Relaxed structures: amorphous Hf0.5Si0.5O1.45N0.36 on GaN

The learned potential PET-MAD made the insulator by melting and quenching. DFT then relaxed each cell, the stacks only partly.

A periodic stack with two interfaces, and hydrogen caps where the channel is cut (Ga120H18Hf20N136O65Si20), relaxed in r2SCAN:
379
Lattice="9.5674 5.5237 0 -9.5674 5.5237 0 0 0 45.083" pbc="T T T"
Ga -3.106 5.599 0.014
Ga -1.527 2.735 0.069
Ga -4.682 2.844 0.106
Ga -9.498 5.542 0.116
Ga 1.734 8.272 0.137
Ga 0.03 5.533 0.161
N 3.272 1.934 0.526
N 7.962 4.651 0.528
N 4.771 4.635 0.618
N -4.709 4.695 0.65
N -3.174 7.447 0.568
N 0.078 1.842 0.725
N -3.132 1.88 0.709
N -7.878 4.635 0.663
N -1.587 4.599 0.674
N 1.595 4.577 0.676
N 0.072 7.408 0.668
N 3.32 7.357 0.72
Ga 3.204 1.869 2.522
Ga -3.204 7.386 2.545
Ga -3.182 1.841 2.626
Ga 0.017 1.85 2.627
Ga -7.954 4.611 2.611
Ga -4.777 4.619 2.605
Ga -1.603 4.597 2.617
Ga 1.603 4.591 2.603
Ga 4.774 4.596 2.555
Ga 7.962 4.61 2.561
Ga 0.006 7.375 2.618
Ga 3.212 7.35 2.626
N 0 0 3.237
N -4.784 2.762 3.237
N -1.595 2.762 3.237
N 1.595 2.762 3.237
N 4.784 2.762 3.237
N -6.378 5.524 3.237
N -3.189 5.524 3.237
N 0 5.524 3.237
N 3.189 5.524 3.237
N 6.378 5.524 3.237
N -1.595 8.286 3.237
N 1.595 8.286 3.237
Ga 0 0 5.194
Ga -4.784 2.762 5.194
Ga -1.595 2.762 5.194
Ga 1.595 2.762 5.194
Ga 4.784 2.762 5.194
Ga -6.378 5.524 5.194
Ga -3.189 5.524 5.194
Ga 0 5.524 5.194
Ga 3.189 5.524 5.194
Ga 6.378 5.524 5.194
Ga -1.595 8.286 5.194
Ga 1.595 8.286 5.194
N -3.189 1.841 5.834
N 0 1.841 5.834
N 3.189 1.841 5.834
N -7.973 4.603 5.834
N -4.784 4.603 5.834
N -1.595 4.603 5.834
N 1.595 4.603 5.834
N 4.784 4.603 5.834
N 7.973 4.603 5.834
N -3.189 7.365 5.834
N 0 7.365 5.834
N 3.189 7.365 5.834
Ga -3.189 1.841 7.792
Ga 0 1.841 7.792
Ga 3.189 1.841 7.792
Ga -7.973 4.603 7.792
Ga -4.784 4.603 7.792
Ga -1.595 4.603 7.792
Ga 1.595 4.603 7.792
Ga 4.784 4.603 7.792
Ga 7.973 4.603 7.792
Ga -3.189 7.365 7.792
Ga 0 7.365 7.792
Ga 3.189 7.365 7.792
N 0 0 8.432
N -4.784 2.762 8.432
N -1.595 2.762 8.432
N 1.595 2.762 8.432
N 4.784 2.762 8.432
N -6.378 5.524 8.432
N -3.189 5.524 8.432
N 0 5.524 8.432
N 3.189 5.524 8.432
N 6.378 5.524 8.432
N -1.595 8.286 8.432
N 1.595 8.286 8.432
Ga 0 0 10.389
Ga -4.784 2.762 10.389
Ga -1.595 2.762 10.389
Ga 1.595 2.762 10.389
Ga 4.784 2.762 10.389
Ga -6.378 5.524 10.389
Ga -3.189 5.524 10.389
Ga 0 5.524 10.389
Ga 3.189 5.524 10.389
Ga 6.378 5.524 10.389
Ga -1.595 8.286 10.389
Ga 1.595 8.286 10.389
N -3.189 1.841 11.029
N 0 1.841 11.029
N 3.189 1.841 11.029
N -7.973 4.603 11.029
N -4.784 4.603 11.029
N -1.595 4.603 11.029
N 1.595 4.603 11.029
N 4.784 4.603 11.029
N 7.973 4.603 11.029
N -3.189 7.365 11.029
N 0 7.365 11.029
N 3.189 7.365 11.029
H -3.189 1.841 12.049
H 0 1.841 12.049
H 3.189 1.841 12.049
H -7.973 4.603 12.049
H -1.595 4.603 12.049
H 4.784 4.603 12.049
H -3.189 7.365 12.049
H 0 7.365 12.049
H 3.189 7.365 12.049
H -3.189 1.841 16.009
H 0 1.841 16.009
H 3.189 1.841 16.009
H -7.973 4.603 16.009
H -1.595 4.603 16.009
H 4.784 4.603 16.009
H -3.189 7.365 16.009
H 0 7.365 16.009
H 3.189 7.365 16.009
N -3.189 1.841 17.029
N 0 1.841 17.029
N 3.189 1.841 17.029
N -7.973 4.603 17.029
N -4.784 4.603 17.029
N -1.595 4.603 17.029
N 1.595 4.603 17.029
N 4.784 4.603 17.029
N 7.973 4.603 17.029
N -3.189 7.365 17.029
N 0 7.365 17.029
N 3.189 7.365 17.029
Ga 0 0 17.669
Ga -4.784 2.762 17.669
Ga -1.595 2.762 17.669
Ga 1.595 2.762 17.669
Ga 4.784 2.762 17.669
Ga -6.378 5.524 17.669
Ga -3.189 5.524 17.669
Ga 0 5.524 17.669
Ga 3.189 5.524 17.669
Ga 6.378 5.524 17.669
Ga -1.595 8.286 17.669
Ga 1.595 8.286 17.669
N 0 0 19.626
N -4.784 2.762 19.626
N -1.595 2.762 19.626
N 1.595 2.762 19.626
N 4.784 2.762 19.626
N -6.378 5.524 19.626
N -3.189 5.524 19.626
N 0 5.524 19.626
N 3.189 5.524 19.626
N 6.378 5.524 19.626
N -1.595 8.286 19.626
N 1.595 8.286 19.626
Ga -3.189 1.841 20.266
Ga 0 1.841 20.266
Ga 3.189 1.841 20.266
Ga -7.973 4.603 20.266
Ga -4.784 4.603 20.266
Ga -1.595 4.603 20.266
Ga 1.595 4.603 20.266
Ga 4.784 4.603 20.266
Ga 7.973 4.603 20.266
Ga -3.189 7.365 20.266
Ga 0 7.365 20.266
Ga 3.189 7.365 20.266
N -3.189 1.841 22.223
N 0 1.841 22.223
N 3.189 1.841 22.223
N -7.973 4.603 22.223
N -4.784 4.603 22.223
N -1.595 4.603 22.223
N 1.595 4.603 22.223
N 4.784 4.603 22.223
N 7.973 4.603 22.223
N -3.189 7.365 22.223
N 0 7.365 22.223
N 3.189 7.365 22.223
Ga 0 0 22.863
Ga -4.784 2.762 22.863
Ga -1.595 2.762 22.863
Ga 1.595 2.762 22.863
Ga 4.784 2.762 22.863
Ga -6.378 5.524 22.863
Ga -3.189 5.524 22.863
Ga 0 5.524 22.863
Ga 3.189 5.524 22.863
Ga 6.378 5.524 22.863
Ga -1.595 8.286 22.863
Ga 1.595 8.286 22.863
N 0 0 24.82
N -4.784 2.762 24.82
N -1.595 2.762 24.82
N 1.595 2.762 24.82
N 4.784 2.762 24.82
N -6.378 5.524 24.82
N -3.189 5.524 24.82
N 0 5.524 24.82
N 3.189 5.524 24.82
N 6.378 5.524 24.82
N -1.595 8.286 24.82
N 1.595 8.286 24.82
Ga -3.189 7.369 25.342
Ga 3.172 1.843 25.419
Ga 7.966 4.602 25.448
Ga 0.004 7.359 25.447
Ga 1.587 10.128 25.432
Ga 0.009 1.837 25.505
Ga -4.796 4.588 25.475
Ga -1.612 4.61 25.492
Ga 1.597 4.601 25.509
Ga 4.765 4.607 25.527
Ga 3.191 7.348 25.479
Ga 6.369 7.355 25.506
N -3.189 7.389 27.209
N 3.115 1.835 27.316
N 1.553 10.107 27.344
N 0.004 7.334 27.411
N 3.159 7.301 27.412
N -1.634 10.07 27.371
N -0.017 1.808 27.494
N -4.855 4.548 27.465
N -1.725 4.637 27.482
N 1.525 4.576 27.47
N 4.695 4.561 27.535
N 6.331 7.309 27.48
Ga -4.798 8.177 27.915
Ga -1.627 8.216 27.911
Ga 1.593 8.278 27.928
Ga -6.438 5.552 27.993
Ga -3.384 5.66 27.977
Ga -0.069 10.969 28.044
Ga 1.603 2.74 28.128
Ga -1.648 2.75 28.067
Ga 6.351 5.445 28.143
Ga -0.06 5.496 28.07
Ga 4.726 8.212 28.139
Ga 3.083 5.494 28.294
O -4.639 6.841 29.278
O -1.93 7.516 29.671
O -1.504 2.654 29.849
O -7.033 5.643 29.764
O -0.027 10.297 29.806
O 2.184 2.916 29.92
O 6.66 4.991 29.854
O -0.243 5.499 29.923
O 1.855 8.524 29.86
O 4.412 8.048 29.956
N 2.72 5.809 30.16
Si 1.464 10.107 30.41
Si 3.041 7.423 30.559
Si -1.471 6.268 30.662
Hf -5.792 7.344 30.865
Hf -2.232 9.232 31.115
Si -1.676 3.261 31.295
N -2.474 4.879 31.36
Hf 1.706 4.371 31.471
N -4.096 8.488 31.518
O -5.265 5.717 31.873
O -0.21 3.655 31.965
O -7.978 4.728 31.972
O -1.131 7.133 31.971
O 2.789 7.788 32.138
O -2.447 2.283 32.309
Si -3.892 5.083 32.484
N 3.026 3.131 32.596
N 7.849 4.777 32.74
Si 4.694 3.439 32.922
N 1.122 5.748 32.935
O -4.591 3.88 33.298
Hf -0.852 5.388 33.311
Hf -6.635 4.272 33.391
O 4.922 5.007 33.457
O -3.084 6.098 33.469
Hf 6.806 6.281 33.507
Si 1.91 7.132 33.475
O -4.52 7.973 34.218
N 1.212 8.532 34.229
O -6.921 5.9 34.283
O 3.227 6.784 34.376
Hf -0.598 9.794 34.527
Si -2.901 7.285 34.683
O -1.165 3.901 34.837
O -1.23 6.608 34.784
N -1.336 0.92 34.948
Hf 2.884 2.293 34.894
Si 4.158 5.57 34.897
O -2.255 8.778 34.857
O 0.979 2.485 35.301
Si -0.612 2.407 35.377
O 5.536 6.287 35.453
N 3.26 4.345 35.615
O -3.351 6.468 36.044
N 0.891 5.739 36.448
O -4.902 4.546 36.545
O -5.913 7.078 36.546
O -0.175 9.599 36.527
Hf 0.957 7.808 36.63
Hf -1.114 5.428 36.651
O 2.864 8.169 36.679
Si 2.263 4.869 36.911
Si -4.706 6.109 36.889
O -1.101 2.493 36.975
Hf 6.721 6.729 37.185
O -1.183 7.282 37.212
Si -5.54 3.379 37.504
O 6.77 4.882 37.734
O 3.338 5.692 37.879
O 5.263 7.9 37.859
O 1.774 3.809 38.156
Hf -1.473 8.967 38.21
O -4.309 6.295 38.442
O 0.961 1.055 38.471
N -1.188 4.661 38.518
O -6.335 4.211 38.663
Hf -0.01 2.775 38.768
N 0.667 8.21 38.754
O -1.911 1.495 39.231
Hf -8.114 4.862 39.226
Hf 3.298 4.757 39.563
Si -4.078 7.332 39.632
O -2.637 7.988 39.558
O -0.688 10.257 39.644
O 4.365 2.991 39.796
Si -1.31 4.885 40.152
Si 0.66 7.401 40.237
Si 8.011 5.9 40.368
O 1.864 6.223 40.504
O -0.187 3.772 40.671
O -2.741 4.463 40.816
O 2.327 3.597 40.904
O -7.353 5.877 40.883
N -0.698 6.356 41.019
O -4.554 6.493 40.997
O 4.471 5.625 41.084
O -0.432 1.191 41.243
O 0.95 8.71 41.217
O 6.926 5.078 41.302
O -5.856 3.49 41.37
Hf 3.389 2.124 41.751
Hf -4.285 4.664 41.963
Hf 1.201 4.804 42.083
Si 5.511 4.798 42.128
Hf -7.601 4.469 42.301
Hf 3.829 7.224 42.442
Si -1.382 6.497 42.632
Si 0.026 1.663 42.725
N 4.841 3.319 42.804
N 1.402 2.683 43.052
O -5.987 5.724 43.166
N 2.617 5.74 43.229
O -2.833 5.765 43.171
O -1.345 7.974 43.247
O -9.073 5.654 43.347
O 5.56 5.936 43.332
O -1.318 2.215 43.42
O -4.391 3.052 43.358
O -0.301 5.479 43.407
O 2.409 8.462 43.52
Ga 4.849 2.913 44.78
Ga 1.609 2.768 44.986
Ga 3.144 5.53 45.023
Ga -1.533 8.308 45.047
Ga -6.276 5.609 45.069
Ga 6.303 5.634 45.07

A periodic stack with two interfaces, and hydrogen caps where the channel is cut (Ga120H18Hf20N136O65Si20), relaxed in r2SCAN:
379
Lattice="9.5674 5.5237 0 -9.5674 5.5237 0 0 0 46.7589" pbc="T T T"
Ga -0.033 5.456 0.042
Ga 0.009 10.906 0.024
Ga -1.6 2.735 0.084
Ga 4.768 2.817 0.097
Ga -3.165 5.516 0.081
Ga -6.317 5.588 0.114
Ga 4.74 8.307 0.073
N -0.054 7.342 0.548
N 3.068 7.374 0.486
N 0.012 1.738 0.627
N 1.58 4.575 0.616
N 7.901 4.573 0.613
N 4.719 4.711 0.571
N 3.195 1.872 0.72
N -7.897 4.647 0.71
N -4.765 4.622 0.733
N -1.598 4.586 0.717
N -3.192 7.374 0.655
N 6.323 7.368 0.678
Ga 4.771 4.635 2.546
Ga 3.166 7.354 2.525
Ga 0.01 1.825 2.58
Ga 3.186 1.848 2.629
Ga -7.96 4.611 2.634
Ga -4.779 4.607 2.638
Ga -1.596 4.601 2.631
Ga 1.605 4.599 2.563
Ga 7.955 4.598 2.575
Ga -3.186 7.368 2.596
Ga -0.012 7.362 2.565
Ga 6.37 7.361 2.602
N 0 0 3.237
N -4.784 2.762 3.237
N -1.595 2.762 3.237
N 1.595 2.762 3.237
N 4.784 2.762 3.237
N -6.378 5.524 3.237
N -3.189 5.524 3.237
N 0 5.524 3.237
N 3.189 5.524 3.237
N 6.378 5.524 3.237
N -1.595 8.286 3.237
N 1.595 8.286 3.237
Ga 0 0 5.194
Ga -4.784 2.762 5.194
Ga -1.595 2.762 5.194
Ga 1.595 2.762 5.194
Ga 4.784 2.762 5.194
Ga -6.378 5.524 5.194
Ga -3.189 5.524 5.194
Ga 0 5.524 5.194
Ga 3.189 5.524 5.194
Ga 6.378 5.524 5.194
Ga -1.595 8.286 5.194
Ga 1.595 8.286 5.194
N -3.189 1.841 5.834
N 0 1.841 5.834
N 3.189 1.841 5.834
N -7.973 4.603 5.834
N -4.784 4.603 5.834
N -1.595 4.603 5.834
N 1.595 4.603 5.834
N 4.784 4.603 5.834
N 7.973 4.603 5.834
N -3.189 7.365 5.834
N 0 7.365 5.834
N 3.189 7.365 5.834
Ga -3.189 1.841 7.791
Ga 0 1.841 7.791
Ga 3.189 1.841 7.791
Ga -7.973 4.603 7.791
Ga -4.784 4.603 7.791
Ga -1.595 4.603 7.791
Ga 1.595 4.603 7.791
Ga 4.784 4.603 7.791
Ga 7.973 4.603 7.791
Ga -3.189 7.365 7.791
Ga 0 7.365 7.791
Ga 3.189 7.365 7.791
N 0 0 8.432
N -4.784 2.762 8.432
N -1.595 2.762 8.432
N 1.595 2.762 8.432
N 4.784 2.762 8.432
N -6.378 5.524 8.432
N -3.189 5.524 8.432
N 0 5.524 8.432
N 3.189 5.524 8.432
N 6.378 5.524 8.432
N -1.595 8.286 8.432
N 1.595 8.286 8.432
Ga 0 0 10.389
Ga -4.784 2.762 10.389
Ga -1.595 2.762 10.389
Ga 1.595 2.762 10.389
Ga 4.784 2.762 10.389
Ga -6.378 5.524 10.389
Ga -3.189 5.524 10.389
Ga 0 5.524 10.389
Ga 3.189 5.524 10.389
Ga 6.378 5.524 10.389
Ga -1.595 8.286 10.389
Ga 1.595 8.286 10.389
N -3.189 1.841 11.029
N 0 1.841 11.029
N 3.189 1.841 11.029
N -7.973 4.603 11.029
N -4.784 4.603 11.029
N -1.595 4.603 11.029
N 1.595 4.603 11.029
N 4.784 4.603 11.029
N 7.973 4.603 11.029
N -3.189 7.365 11.029
N 0 7.365 11.029
N 3.189 7.365 11.029
H -3.189 1.841 12.049
H 0 1.841 12.049
H 3.189 1.841 12.049
H -7.973 4.603 12.049
H -1.595 4.603 12.049
H 4.784 4.603 12.049
H -3.189 7.365 12.049
H 0 7.365 12.049
H 3.189 7.365 12.049
H -3.189 1.841 16.009
H 0 1.841 16.009
H 3.189 1.841 16.009
H -7.973 4.603 16.009
H -1.595 4.603 16.009
H 4.784 4.603 16.009
H -3.189 7.365 16.009
H 0 7.365 16.009
H 3.189 7.365 16.009
N -3.189 1.841 17.029
N 0 1.841 17.029
N 3.189 1.841 17.029
N -7.973 4.603 17.029
N -4.784 4.603 17.029
N -1.595 4.603 17.029
N 1.595 4.603 17.029
N 4.784 4.603 17.029
N 7.973 4.603 17.029
N -3.189 7.365 17.029
N 0 7.365 17.029
N 3.189 7.365 17.029
Ga 0 0 17.669
Ga -4.784 2.762 17.669
Ga -1.595 2.762 17.669
Ga 1.595 2.762 17.669
Ga 4.784 2.762 17.669
Ga -6.378 5.524 17.669
Ga -3.189 5.524 17.669
Ga 0 5.524 17.669
Ga 3.189 5.524 17.669
Ga 6.378 5.524 17.669
Ga -1.595 8.286 17.669
Ga 1.595 8.286 17.669
N 0 0 19.626
N -4.784 2.762 19.626
N -1.595 2.762 19.626
N 1.595 2.762 19.626
N 4.784 2.762 19.626
N -6.378 5.524 19.626
N -3.189 5.524 19.626
N 0 5.524 19.626
N 3.189 5.524 19.626
N 6.378 5.524 19.626
N -1.595 8.286 19.626
N 1.595 8.286 19.626
Ga -3.189 1.841 20.266
Ga 0 1.841 20.266
Ga 3.189 1.841 20.266
Ga -7.973 4.603 20.266
Ga -4.784 4.603 20.266
Ga -1.595 4.603 20.266
Ga 1.595 4.603 20.266
Ga 4.784 4.603 20.266
Ga 7.973 4.603 20.266
Ga -3.189 7.365 20.266
Ga 0 7.365 20.266
Ga 3.189 7.365 20.266
N -3.189 1.841 22.223
N 0 1.841 22.223
N 3.189 1.841 22.223
N -7.973 4.603 22.223
N -4.784 4.603 22.223
N -1.595 4.603 22.223
N 1.595 4.603 22.223
N 4.784 4.603 22.223
N 7.973 4.603 22.223
N -3.189 7.365 22.223
N 0 7.365 22.223
N 3.189 7.365 22.223
Ga 0 0 22.863
Ga -4.784 2.762 22.863
Ga -1.595 2.762 22.863
Ga 1.595 2.762 22.863
Ga 4.784 2.762 22.863
Ga -6.378 5.524 22.863
Ga -3.189 5.524 22.863
Ga 0 5.524 22.863
Ga 3.189 5.524 22.863
Ga 6.378 5.524 22.863
Ga -1.595 8.286 22.863
Ga 1.595 8.286 22.863
N 0 0 24.82
N -4.784 2.762 24.82
N -1.595 2.762 24.82
N 1.595 2.762 24.82
N 4.784 2.762 24.82
N -6.378 5.524 24.82
N -3.189 5.524 24.82
N 0 5.524 24.82
N 3.189 5.524 24.82
N 6.378 5.524 24.82
N -1.595 8.286 24.82
N 1.595 8.286 24.82
Ga -7.953 4.622 25.448
Ga -1.593 4.594 25.416
Ga 0.001 7.359 25.392
Ga -3.183 1.847 25.516
Ga -0.011 1.828 25.511
Ga 3.194 1.844 25.486
Ga -4.786 4.593 25.48
Ga 1.581 4.581 25.469
Ga 4.803 4.591 25.458
Ga 7.951 4.615 25.457
Ga -3.168 7.376 25.461
Ga 3.187 7.398 25.497
N -1.566 4.581 27.318
N 0.051 7.308 27.265
N 3.247 1.875 27.41
N -4.725 4.575 27.427
N 4.775 4.596 27.436
N -7.853 4.674 27.366
N 7.859 4.651 27.383
N -3.071 7.398 27.41
N -0.028 1.76 27.485
N -3.177 1.866 27.468
N 1.594 4.54 27.501
N 3.164 7.415 27.59
Ga 3.181 5.524 27.822
Ga -3.122 5.529 27.887
Ga -0.013 5.534 27.972
Ga -1.42 8.345 28.023
Ga 1.459 8.385 28.044
Ga -0.008 10.88 28.024
Ga -1.571 2.79 28.116
Ga -6.272 5.563 28.11
Ga -4.708 8.27 28.077
Ga 1.599 2.638 28.156
Ga 6.319 5.573 28.164
Ga -4.714 2.785 28.255
N 0.023 9.142 29.176
O -0.412 5.768 29.735
O -4.323 7.965 29.848
O 1.453 2.186 29.901
O -1.591 3.369 29.871
O -3.072 5.591 29.853
O 5.778 5.673 29.922
N -5.89 5.727 29.951
O -4.463 2.665 30.072
Si -1.581 4.885 30.393
Si -4.452 6.454 30.411
Si -0.047 9.515 30.816
O 8.562 5.341 30.873
Si 5.589 6.914 30.957
Hf -7.465 6.335 31.123
O 1.371 10.043 31.372
O -0.6 8.319 31.732
O 6.923 7.048 31.934
O -1.564 5.103 31.983
O -4.359 6.419 32.02
O 4.45 6.666 32.121
Si 8.177 6.083 32.292
O -0.079 1.343 32.853
O -6.945 6.854 32.911
O 7.893 4.844 33.345
Si -1.646 5.676 33.471
Si -4.228 7.123 33.452
O -2.54 7.135 33.535
Si 3.951 6.775 33.647
Hf -0.915 8.571 33.649
O 4.848 3.103 33.684
O 2.718 5.726 33.835
O -0.321 6.352 34.076
O 1.055 8.505 34.246
N 3.861 8.369 34.291
Hf 1.28 1.083 34.375
O -2.301 4.579 34.396
Hf 3.527 4.104 34.745
O 4.972 5.897 34.736
O -4.664 6.131 34.651
Hf -4.001 3.87 35.094
Si 2.411 8.895 35.069
O -7.163 5.024 35.229
N 2.398 2.424 35.494
O -0.196 0.357 35.601
O -3.156 2.235 35.809
O -1.06 8.557 35.757
Hf 0.508 6.859 35.911
Si 5.555 6.462 36.19
O 1.384 5.108 36.267
Hf -5.781 6.226 36.427
N 2.088 8.038 36.543
O 4.066 4.148 36.647
O -4.72 4.608 36.696
Hf -1.177 10.258 36.723
O 6.449 5.257 36.876
Hf 1.904 3.528 37.226
O 4.406 6.86 37.244
O -0.5 6.725 37.586
O 0.302 2.448 37.72
O -4.916 7.321 37.842
Si 3.108 7.628 37.852
O -7.272 6.317 37.959
Hf 5.24 3.755 38.343
O -2.089 8.832 38.541
O -0.237 10.863 38.457
Si 0.743 1.139 38.557
O -6.048 3.508 38.568
Si -1.185 7.409 38.835
N 3.036 3.668 39.037
O 2.571 6.707 39.126
O -2.099 6.386 39.622
Hf -6.237 7.163 39.662
N 5.336 5.298 39.812
O -0.085 8.112 39.855
Si -5.359 3.765 39.991
N 1.222 1.535 40.107
O -4.047 2.85 40.191
O -4.426 8.071 40.225
Hf 3.38 5.183 40.278
N -5.044 5.428 40.431
Hf -1.289 9.942 40.352
O 7.996 6.307 40.798
Hf -3.358 6.601 41.107
Hf 6.072 6.788 41.163
N 2.997 9.112 41.223
Hf 1.365 7.953 41.326
O 0.365 10.142 41.577
O 2.22 6.164 41.833
Si -6.007 5.053 41.904
O -2.029 9.054 41.915
Hf 0.669 1.11 41.96
N -6.908 6.402 42.344
O 3.368 3.993 42.384
O 4.639 6.252 42.501
N -1.987 5.934 42.593
O -2.499 2.27 42.785
O 0.378 3.713 42.884
O -4.826 4.629 42.932
Si 3.273 5.543 43.025
O -4.096 7.294 42.981
O 0.62 8.043 43.085
O -0.735 0.458 43.512
Hf -1.541 4.134 43.542
Hf -0.736 9.345 43.542
Hf 3.552 2.351 43.757
Si -2.793 6.749 43.857
Si -2.003 1.367 44.136
Si 1.214 4.205 44.28
Si -4.754 4.7 44.542
N 2.548 5.403 44.538
O -1.929 7.941 44.675
N 1.816 2.737 44.861
N -3.199 5.409 44.91
O 6.672 5.736 44.852
N -1.586 2.691 45.034
O -0.093 5.001 44.953
O -5.928 5.759 45.021
O 4.796 2.957 45.08
O -4.951 3.2 45.058
O 0.223 9.555 45.386
Ga 3.075 5.517 46.502
Ga 1.601 2.689 46.73
Ga 6.348 5.571 46.695
Ga -1.65 8.272 46.654
Ga 1.449 8.416 46.721
